Relaxed structures: SnCo3Ge2

In SnCo3Ge2, a fraction x of the Sn atoms was replaced by Si. Every composition used one cell of 12 atoms with 2 of these sites, and the atoms and the lattice relaxed.

SnCo3Ge2 (P6/mmm), relaxed in PBEsol (GPAW):
{"group": "P6/mmm", "cell": {"a": 5.106, "c": 3.777}, "sites": [["Co", "3f", 0, 0.5, 0], ["Ge", "2d", "1/3", "2/3", 0.5], ["Sn", "1a", 0, 0, 0]]}

SiCo3Ge2 (P6/mmm), relaxed in r2SCAN (VASP):
{"group": "P6/mmm", "cell": {"a": 4.851, "c": 3.856}, "sites": [["Co", "3f", 0, 0.5, 0], ["Ge", "2d", "1/3", "2/3", 0.5], ["Si", "1a", 0, 0, 0]]}

SiCo3Ge2 (P6/mmm), relaxed in PBEsol (GPAW):
{"group": "P6/mmm", "cell": {"a": 4.851, "c": 3.858}, "sites": [["Co", "3f", 0, 0.5, 0], ["Ge", "2d", "1/3", "2/3", 0.5], ["Si", "1a", 0, 0, 0]]}
